Relaxed surfaces of Al5Te3Sb3 (I212121)

Miller indices refer to the conventional cell with roughly a = 18.1 Å, b = 12.1 Å, c = 6.0 Å. A slab's termination, or an adsorbate's site, needn't be the most stable one. Unless it was free, the lattice is the bulk crystal's, which may come from another functional.

A (110) slab (20 Al, 12 Sb and 12 Te atoms), relaxed in r2SCAN+rVV10 with the first 24 atoms held:
44
Lattice="6.0386 0 0 3.0193 10.9333 0 0 0 33.815" pbc="T T F"
Al 7.548 9.356 11.783
Sb 6.079 7.191 12.186
Al 1.68 5.134 12.623
Sb 6.079 3.076 13.06
Al 1.51 0.911 13.462
Sb 3.019 9.721 13.926
Al 4.647 7.662 14.388
Te 2.978 5.606 14.899
Al 4.529 3.465 15.186
Sb 2.979 1.347 15.621
Al 7.43 10.061 16.008
Te 6.039 7.959 16.535
Te 6.08 3.999 17.28
Al 1.339 1.711 17.693
Te 3.06 10.356 18.105
Te 3.019 6.396 18.85
Al 4.41 4.294 19.377
Sb 2.979 2.075 19.765
Al 7.548 10.891 20.199
Te 5.997 8.749 20.486
Al 7.667 6.694 20.997
Sb 6.039 4.635 21.46
Al 1.51 2.511 21.923
Sb 6.079 0.347 22.326
Te 5.946 10.741 7.066
Te 5.985 6.305 7.899
Al 6.934 8.654 8.099
Te 6.03 2.316 8.699
Al 1.432 0.213 9.166
Sb 3.025 8.922 9.65
Al 4.567 6.761 10.013
Te 2.973 4.648 10.353
Al 4.64 2.602 10.842
Sb 3.008 0.546 11.325
Al 4.693 9.238 22.74
Sb 3.146 7.11 23.169
Al 4.67 4.99 23.724
Sb 3.067 2.867 24.058
Al 4.632 0.747 24.529
Al 7.195 7.304 24.826
Te 5.977 9.632 25.057
Al 1.02 3.238 25.658
Sb 5.831 5.503 26.117
Te 5.996 1.153 26.69

A (110) slab (40 Al, 24 Sb and 24 Te atoms), relaxed in r2SCAN+rVV10:
88
Lattice="6.0386 0 0 0 21.8667 0 0 0 34.5601" pbc="T T F"
Te 5.941 21.694 7.437
Te 3.649 11.834 7.868
Al 0.419 2.312 7.991
Te 3.262 6.235 8.19
Te 5.831 17.222 8.175
Al 4.66 4.095 8.831
Sb 2.87 2.14 9.186
Al 0.871 15.169 9.153
Sb 5.874 12.711 9.355
Al 4.425 0.001 9.512
Al 1.896 10.958 9.694
Te 0.282 8.776 9.804
Te 2.88 19.686 9.828
Al 1.832 6.588 10.323
Al 4.49 17.647 10.383
Sb 2.919 15.479 10.85
Sb 0.085 4.675 10.992
Al 1.533 2.508 11.428
Al 4.475 13.398 11.523
Sb 5.979 0.373 11.722
Sb 3.141 11.2 11.986
Al 4.891 9.157 12.104
Al 1.593 20.187 12.115
Sb 3.169 7.154 12.579
Sb 6.015 18.075 12.56
Al 1.475 15.945 13.05
Al 4.587 4.989 13.095
Sb 3.056 2.867 13.56
Sb 0.028 13.803 13.584
Al 4.662 0.796 13.988
Al 1.626 11.708 14.107
Te 2.932 20.61 14.407
Te 6.026 9.622 14.47
Al 1.591 7.514 14.721
Al 4.513 18.505 14.723
Sb 0.016 5.42 15.249
Sb 2.986 16.377 15.175
Al 1.419 3.182 15.631
Al 4.412 14.168 15.649
Te 0.002 1.096 16.153
Te 3.048 12.059 16.218
Te 3.093 8.059 16.849
Te 0.051 19.033 16.807
Al 4.385 5.775 17.301
Al 1.366 16.758 17.259
Te 0.073 14.474 17.711
Te 3.07 3.5 17.753
Te 0.029 10.474 18.342
Te 3.021 21.437 18.407
Al 1.393 8.365 18.911
Al 4.438 19.351 18.929
Sb 3.035 17.113 19.311
Sb 6.005 6.156 19.385
Al 1.493 4.028 19.837
Al 4.61 15.019 19.839
Te 3.007 12.911 20.09
Te 5.951 1.923 20.153
Al 4.645 10.825 20.453
Al 1.643 21.737 20.572
Sb 3.047 8.73 20.976
Sb 0.037 19.666 21
Al 4.495 6.588 21.511
Al 1.567 17.544 21.465
Sb 2.996 4.458 22
Sb 0.15 15.379 21.981
Al 4.612 2.346 22.445
Al 1.872 13.376 22.456
Sb 0.121 11.333 22.574
Sb 2.96 0.293 22.838
Al 1.456 9.135 23.037
Al 4.552 20.025 23.132
Sb 3.104 17.858 23.568
Sb 5.939 7.054 23.71
Al 1.471 4.886 24.177
Al 4.851 15.945 24.237
Te 5.899 2.847 24.732
Te 3.301 13.757 24.756
Al 4.915 11.575 24.866
Al 1.406 0.665 25.048
Sb 2.855 9.822 25.205
Al 3.89 7.364 25.408
Sb 5.889 20.393 25.374
Al 1.641 18.438 25.729
Te 2.812 5.31 26.385
Te 0.243 16.298 26.37
Al 3.438 20.221 26.569
Te 0.63 10.699 26.693
Te 2.922 0.839 27.123

A (010) slab (20 Al, 12 Sb and 12 Te atoms), relaxed in r2SCAN+rVV10 with the first 26 atoms held:
44
Lattice="6.0386 0 0 0 18.124 0 0 0 29.8373" pbc="T T F"
Al 4.529 0.051 11.86
Al 1.51 9.011 11.86
Al 4.529 12.092 11.86
Al 1.51 15.094 11.86
Te 0.041 1.666 13.296
Te 3.019 4.531 13.257
Te 5.997 7.396 13.296
Sb 3.06 10.523 13.405
Sb 0 13.593 13.432
Sb 2.979 16.663 13.405
Al 1.339 0 14.919
Al 4.41 3.083 14.87
Al 1.628 5.979 14.87
Al 4.699 9.062 14.919
Al 1.628 12.145 14.968
Al 4.41 15.041 14.968
Sb 2.979 1.461 16.432
Sb 0 4.531 16.405
Sb 3.06 7.601 16.432
Te 5.997 10.728 16.541
Te 0.041 16.458 16.541
Te 3.019 13.593 16.58
Al 1.51 3.03 17.977
Al 4.529 6.032 17.977
Al 1.51 9.113 17.977
Al 4.529 18.073 17.977
Te 3.098 16.616 7.122
Te 5.91 13.413 7.191
Al 4.554 15.088 8.624
Al 0.975 12.3 9.185
Al 2.131 17.725 9.177
Sb 5.842 10.189 10.193
Sb 3.029 13.581 10.265
Sb 6.035 16.609 10.294
Te 3.084 1.622 10.379
Sb 0.004 7.547 19.543
Te 2.955 10.684 19.458
Sb 0.196 1.127 19.644
Sb 3.009 4.519 19.572
Al 5.064 3.238 20.652
Al 3.908 8.663 20.66
Al 1.484 6.026 21.213
Te 0.128 4.351 22.647
Te 2.94 7.554 22.715

A (021) slab (50 Al, 30 Sb and 30 Te atoms), relaxed in r2SCAN+rVV10:
110
Lattice="17.1909 0 0 0 18.124 0 0 0 23.1172" pbc="T T F"
Te 1.015 16.918 6.468
Sb 5.375 16.506 6.836
Sb 1.037 4.407 6.902
Sb 13.97 4.43 6.9
Sb 9.624 10.329 6.935
Sb 5.385 10.447 7.045
Sb 9.703 16.62 6.955
Te 13.97 10.544 7.101
Te 5.354 4.54 7.186
Te 13.991 16.574 7.247
Te 9.641 4.621 7.252
Te 1.103 10.81 7.349
Al 3.189 17.758 7.596
Al 11.774 5.639 7.746
Al 16.096 5.692 7.739
Al 11.755 11.581 7.739
Al 7.457 17.835 7.717
Al 3.142 5.653 7.801
Al 7.552 11.676 7.791
Al 16.267 17.82 7.816
Al 3.368 11.818 8.011
Al 11.765 17.869 7.97
Te 7.572 7.408 9.225
Al 5.303 15.19 9.187
Te 7.657 1.783 9.309
Al 5.321 3.127 9.334
Al 1.052 3.181 9.276
Al 14.004 3.333 9.316
Al 9.655 9.088 9.312
Al 13.855 9.169 9.284
Te 16.209 13.705 9.262
Te 3.043 13.967 9.328
Al 9.664 15.237 9.266
Sb 3.162 1.544 9.393
Te 11.666 1.86 9.445
Sb 3.257 7.722 9.431
Sb 16.085 7.707 9.424
Al 5.553 9.149 9.384
Al 1.065 9.258 9.388
Sb 11.808 13.672 9.369
Sb 16.092 1.62 9.541
Sb 7.501 13.707 9.46
Te 11.799 7.526 9.621
Al 14.07 15.051 9.553
Al 7.404 0.122 11.381
Al 16.034 12.239 11.394
Te 9.655 4.531 11.519
Sb 1.012 4.593 11.548
Te 5.275 10.763 11.514
Te 5.336 16.582 11.542
Sb 9.622 16.746 11.477
Al 3.182 0.032 11.559
Al 11.777 0.206 11.559
Te 13.899 4.531 11.598
Sb 5.351 4.593 11.569
Al 3.182 6.129 11.559
Al 7.584 6.085 11.557
Al 15.971 6.085 11.56
Sb 9.616 10.589 11.56
Sb 13.939 10.589 11.557
Te 1.088 10.763 11.604
Al 11.777 12.132 11.559
Te 1.028 16.582 11.575
Sb 13.932 16.746 11.64
Al 16.15 0.122 11.736
Al 7.52 12.239 11.723
Te 11.755 7.526 13.496
Sb 7.462 1.62 13.576
Al 9.484 15.051 13.564
Sb 3.201 1.544 13.724
Te 11.889 1.86 13.672
Sb 3.106 7.722 13.686
Sb 7.47 7.707 13.693
Al 0.811 9.149 13.733
Al 5.299 9.258 13.729
Sb 11.747 13.672 13.748
Sb 16.054 13.707 13.658
Te 15.898 1.783 13.808
Al 1.042 3.127 13.783
Al 5.312 3.181 13.841
Al 9.551 3.333 13.801
Al 13.9 9.088 13.805
Al 9.7 9.169 13.834
Te 3.321 13.967 13.789
Te 15.983 7.408 13.892
Te 7.345 13.705 13.855
Al 1.06 15.19 13.93
Al 13.89 15.237 13.851
Al 2.995 11.818 15.106
Al 11.789 17.869 15.147
Al 3.222 5.653 15.316
Al 16.003 11.676 15.326
Al 7.288 17.82 15.301
Al 11.781 5.639 15.372
Al 7.458 5.692 15.378
Al 11.799 11.581 15.379
Al 16.097 17.835 15.4
Al 3.175 17.758 15.521
Te 5.261 10.81 15.768
Te 1.009 4.54 15.931
Te 13.913 4.621 15.865
Te 9.563 16.574 15.87
Te 9.584 10.544 16.017
Sb 0.979 10.447 16.072
Sb 5.326 4.407 16.216
Sb 9.584 4.43 16.217
Sb 13.93 10.329 16.182
Sb 13.851 16.62 16.162
Sb 0.988 16.506 16.281
Te 5.348 16.918 16.649
